Relaxed structures from a DFT study of the reaction Si-CH3 + NH3 → Si-NH2 + CH4 of one molecule with one Si-CH3 bond in organosilicate glass (SiCOH) with one methyl group to each Si (modelled as Si22C22O33H66)

They can include metastable forms, forms that only their symmetry keeps from distorting, and reference structures, such as a clean host or a free molecule. Many lattices were held, and may come from another functional. Learned potentials proposed many of the starting structures, and made any amorphous part.

A cell of the film after the reaction, with the volatile product taken out (21 C, 65 H, 1 N, 33 O and 22 Si atoms), relaxed in r2SCAN+rVV10:
142
Lattice="11.7805 -0.0868 0.4694 -0.0951 12.0112 -0.5051 0.4679 -0.5009 11.1745" pbc="T T T"
O 1.039 5.513 -0.095
O 0.783 10.747 0.112
Si 2.365 10.756 0.508
Si 2.52 5.61 0.586
H 7.834 9.25 0.555
H 2.819 1.168 0.804
H 10.14 3.488 0.922
O 2.789 7.165 0.942
C 8.724 8.742 0.939
H 5.434 8.896 0.88
H 7.243 11.652 0.917
H 9.246 5.005 1.044
O 7.129 2.636 1.068
H 9.994 0.008 1.335
C 3.083 0.395 1.531
H 8.386 7.856 1.489
H 4.176 0.344 1.552
C 9.547 4.111 1.601
H 9.213 9.419 1.642
O 2.592 9.681 1.707
H 5.605 7.374 1.76
C 5.172 8.38 1.809
H 0.712 1.372 1.921
H 2.523 3.491 1.864
C 6.761 11.786 1.891
Si 3.336 8.26 2.026
C 2.676 4.551 2.087
H 6.343 10.83 2.213
H 6.037 0.484 2.251
Si 8.073 3.218 2.271
H 10.208 4.44 2.41
H 2.738 0.706 2.52
H 3.698 4.651 2.475
C 0.115 1.944 2.633
H 0.424 2.992 2.586
H 5.65 8.905 2.642
H 10.851 1.807 2.792
H 6.709 5.205 2.796
H 1.983 4.837 2.884
H 11.229 9.001 2.935
O 8.57 1.919 3.143
C 7.029 4.31 3.344
O 9.201 11.47 3.31
Si 8.029 0.464 3.624
H 6.133 3.778 3.679
C 2.895 7.748 3.748
H 9.738 8.417 3.699
H 1.814 7.621 3.868
C 10.634 9.024 3.856
H 3.379 6.801 4.01
H 3.327 11.096 4.004
H 7.57 4.633 4.24
H 4.619 0.375 4.346
Si 0.226 1.305 4.346
Si 10.236 10.753 4.349
O 11.607 11.623 4.387
H 3.228 8.497 4.476
H 11.22 8.551 4.651
H 7.415 8.758 4.778
H 4.045 4.749 4.917
O 1.704 1.537 4.979
H 0.51 4.842 4.955
C 3.996 -0.164 5.065
O 7.274 0.634 5.06
H 1.285 9.809 5.212
H 6.589 10.262 5.214
H 4.564 11.332 5.261
C 7.078 9.372 5.622
O 10.883 1.996 5.689
H 5.417 5.478 5.772
O 9.548 10.79 5.838
C 0.999 4.898 5.936
C 4.478 4.932 5.906
H 1.634 5.789 5.937
Si 2.855 0.961 5.973
H 1.634 4.014 6.04
O 6.194 2.74 6.231
H 6.332 8.793 6.175
H 7.589 6.463 6.277
C 1.048 9.558 6.25
Si 7.153 1.46 6.439
H 1.324 8.514 6.418
H 3.787 5.571 6.463
O 3.606 2.269 6.571
Si 8.515 9.853 6.683
Si 4.792 3.353 6.795
H 11.744 9.551 6.843
O 8.591 1.939 6.955
Si 10.175 2.191 7.137
H 8.197 5.041 7.134
O 2.159 0.17 7.215
O 9.344 8.553 7.17
C 7.904 6.088 7.257
Si 1.899 10.714 7.401
O 10.38 3.748 7.525
O 10.74 6.367 7.514
O 6.468 0.502 7.558
Si 11.478 4.924 7.697
H 5.024 7.72 7.707
O 3.378 10.146 7.792
H 7.039 6.12 7.925
Si 9.326 7.088 7.879
O 8.042 10.701 7.998
H 10.45 0.223 8.375
N 10.739 1.196 8.383
O 4.924 3.634 8.387
H 1.404 7.675 8.377
H 11.699 1.266 8.706
H 2.771 6.579 8.671
C 5.252 8.14 8.691
H 7.696 3.645 8.787
H 6.34 8.235 8.778
O 1.033 10.954 8.753
Si 6.945 -0.276 8.906
Si 4.447 9.782 8.963
O 5.582 10.947 8.997
H 2.1 2.752 9.096
C 1.933 7.102 9.145
O 12.056 4.786 9.217
H 2.992 1.251 9.387
H 4.925 7.414 9.442
O 9.274 7.312 9.488
C 2.81 2.259 9.77
C 8.005 3.584 9.832
Si 4.37 3.237 9.866
H 9.091 3.455 9.851
Si 0.779 5.894 9.918
H 2.343 7.804 9.875
O 7.499 0.756 10.011
O 11.18 9.037 10.192
H 7.762 4.544 10.305
O 3.7 9.77 10.396
Si 11.971 10.418 10.538
O 5.529 2.4 10.64
H 2.318 2.177 10.745
Si 7.15 2.205 10.69
O 4.103 4.641 10.661
Si 10.266 7.785 10.696
H 10.023 -0.243 10.806
O 11.274 6.553 11.057
C 10.86 -0.289 11.51
H 11.329 0.699 11.533

A cell of the film after the gas was taken out (22 C, 66 H, 33 O and 22 Si atoms), relaxed in r2SCAN+rVV10:
143
Lattice="11.7805 -0.0868 0.4694 -0.0951 12.0112 -0.5051 0.4679 -0.5009 11.1745" pbc="T T T"
O 1.046 5.566 -0.031
O 0.82 10.765 0.236
C 10.425 0.216 0.493
H 10.864 1.218 0.499
Si 2.405 10.822 0.616
Si 2.514 5.678 0.676
H 7.874 9.323 0.676
H 5.443 8.944 0.841
H 2.77 1.244 0.916
O 2.761 7.234 1.048
C 8.761 8.799 1.045
H 7.226 11.705 1.042
H 10.189 3.603 1.09
O 7.173 2.734 1.165
H 9.274 5.11 1.189
H 10.073 -0.001 1.508
C 3.08 0.479 1.632
H 4.174 0.47 1.627
H 5.621 7.376 1.634
H 8.417 7.913 1.589
H 9.268 9.461 1.749
C 9.569 4.218 1.752
C 5.226 8.391 1.762
O 2.68 9.757 1.813
H 0.733 1.515 2.045
H 2.504 3.561 1.965
Si 3.403 8.317 2.092
C 2.661 4.622 2.18
H 6.043 0.588 2.361
Si 8.09 3.311 2.39
H 6.308 10.936 2.359
C 6.845 -0.138 2.519
H 2.746 0.771 2.631
H 10.209 4.554 2.576
H 3.683 4.72 2.57
H 5.78 8.861 2.581
H 0.387 3.11 2.74
C 0.112 2.052 2.763
H 10.851 1.887 2.912
H 6.721 5.295 2.908
H 1.97 4.916 2.975
H 11.235 9.068 3.047
O 8.58 2.003 3.253
O 9.21 11.548 3.397
C 7.024 4.393 3.453
Si 8.039 0.547 3.732
H 6.118 3.861 3.761
C 3.041 7.831 3.84
H 9.751 8.485 3.825
H 1.964 7.713 4.006
C 10.643 9.1 3.969
H 3.528 6.884 4.095
H 3.388 11.206 4.127
H 7.545 4.703 4.365
Si 10.244 10.835 4.442
H 4.64 0.521 4.466
Si 0.236 1.378 4.461
H 3.407 8.588 4.543
O 11.622 11.695 4.468
H 11.236 8.643 4.768
H 7.453 8.887 4.849
H 0.479 4.992 4.998
O 1.714 1.608 5.088
H 4.037 4.874 5.051
C 4.035 -0.037 5.187
O 7.302 0.72 5.176
H 1.344 9.881 5.322
H 6.584 10.355 5.317
H 4.62 11.478 5.381
C 7.098 9.472 5.707
O 10.897 2.034 5.837
H 5.404 5.591 5.923
O 9.555 10.899 5.926
C 0.983 5.014 5.972
C 4.465 5.043 6.044
H 1.644 5.886 5.982
Si 2.864 1.055 6.096
H 1.593 4.11 6.053
H 6.368 8.859 6.245
O 6.155 2.826 6.288
H 7.64 6.579 6.331
C 1.086 9.638 6.358
Si 7.146 1.577 6.532
H 1.342 8.589 6.533
H 3.771 5.673 6.608
O 3.576 2.383 6.7
Si 8.523 9.969 6.777
Si 4.779 3.449 6.904
H 11.782 9.648 6.934
O 8.565 2.112 7.047
Si 10.157 2.336 7.245
H 8.224 5.158 7.207
O 2.177 0.245 7.328
C 7.934 6.206 7.318
O 9.359 8.678 7.277
Si 1.936 10.788 7.515
O 10.335 3.921 7.552
O 10.776 6.512 7.617
O 6.47 0.63 7.666
Si 11.481 5.048 7.752
H 5.12 7.864 7.796
O 3.429 10.237 7.885
H 7.057 6.248 7.971
Si 9.343 7.208 7.967
O 8.031 10.808 8.088
H 10.707 0.257 8.421
O 4.958 3.707 8.497
H 1.437 7.735 8.452
C 10.805 1.327 8.63
H 11.863 1.536 8.821
H 2.81 6.661 8.797
C 5.326 8.27 8.791
H 7.712 3.789 8.902
H 6.412 8.367 8.904
O 1.094 10.994 8.886
Si 6.96 -0.15 9.007
Si 4.493 9.896 9.068
O 5.597 11.094 9.127
H 2.139 2.791 9.176
C 1.949 7.174 9.24
O 12.079 4.858 9.26
H 3.042 1.309 9.51
H 10.244 1.542 9.544
H 4.984 7.53 9.523
O 9.267 7.408 9.58
C 2.844 2.322 9.871
Si 4.391 3.315 9.973
C 7.992 3.742 9.957
H 9.084 3.692 10.012
Si 0.789 5.951 9.982
H 2.325 7.887 9.977
O 7.553 0.892 10.088
O 11.222 9.075 10.291
H 7.678 4.685 10.423
O 3.735 9.856 10.494
Si 12.017 10.449 10.656
H 2.336 2.254 10.839
Si 7.176 2.322 10.795
O 5.554 2.489 10.757
O 4.115 4.718 10.765
Si 10.281 7.841 10.785
H 10.028 -0.278 10.996
O 11.267 6.584 11.118
